Relaxed point defects in TiSi2 (Cmcm)

Each is one defect in a periodic cell, named by the atoms that it adds and removes. Nearby atoms may have rearranged, and its site needn't be the most stable one. Unless it was free, the lattice is the bulk crystal's, which may come from another functional.

V in place of one Ti atom (Si48Ti23V), relaxed in PBEsol:
72
Lattice="10.5434 0 0 -5.2717 6.6678 -7.1181 5.2717 6.6678 7.1181" pbc="T T T"
Si -3.529 5.866 -6.228
Si 0 5.867 -6.228
Si 3.529 5.866 -6.228
Ti -1.764 5.307 -4.451
Ti 1.764 5.307 -4.451
Si 0 7.469 -4.452
Si 3.543 7.479 -4.465
Si 7.001 7.479 -4.465
Ti 5.272 5.304 -4.449
Si -1.756 3.341 -2.67
Si 1.756 3.341 -2.67
Si 5.272 3.336 -2.664
Si 0 5.865 -2.672
Si 3.518 5.876 -2.672
Si 7.026 5.876 -2.672
Ti -1.762 8.032 -2.676
Ti 1.762 8.032 -2.676
Ti 5.272 8.034 -2.665
Si 0 10.004 -2.675
Si 3.516 10.008 -2.669
Si 7.028 10.008 -2.669
Si 0 3.315 -0.887
Si 3.513 3.325 -0.888
Si 7.031 3.325 -0.888
Ti 1.754 5.292 -0.887
Ti 5.272 5.297 -0.888
Ti 8.79 5.292 -0.887
Si 0 7.467 -0.894
Si 3.515 7.467 -0.888
Si 7.029 7.467 -0.888
Si 1.755 9.995 -0.891
Si 5.272 9.998 -0.887
Si 8.788 9.995 -0.891
Ti 0 11.972 -0.89
Ti 3.508 11.975 -0.888
Ti 7.035 11.975 -0.888
Ti 3.507 1.363 0.89
Ti 7.037 1.363 0.89
V 10.543 1.411 0.89
Si 1.749 3.328 0.89
Si 5.272 3.333 0.89
Si 8.795 3.328 0.89
Si 3.512 5.863 0.89
Si 7.031 5.863 0.89
Si 10.543 5.868 0.89
Ti 1.757 8.034 0.89
Ti 5.272 8.036 0.89
Ti 8.787 8.034 0.89
Si 3.512 10.011 0.89
Si 7.032 10.011 0.89
Si 10.543 10.006 0.89
Si 3.513 3.325 2.668
Si 7.031 3.325 2.668
Si 10.543 3.315 2.666
Ti 5.272 5.297 2.668
Ti 8.79 5.292 2.666
Ti 12.297 5.292 2.666
Si 3.515 7.467 2.667
Si 7.029 7.467 2.667
Si 10.543 7.467 2.673
Si 5.272 9.998 2.667
Si 8.788 9.995 2.67
Si 12.299 9.995 2.67
Ti 5.272 8.034 4.445
Si 3.518 5.876 4.451
Si 7.026 5.876 4.451
Si 10.543 5.865 4.452
Ti 8.781 8.032 4.456
Ti 12.306 8.032 4.456
Si 7.001 7.479 6.245
Si 10.543 7.469 6.231
Si 14.086 7.479 6.245
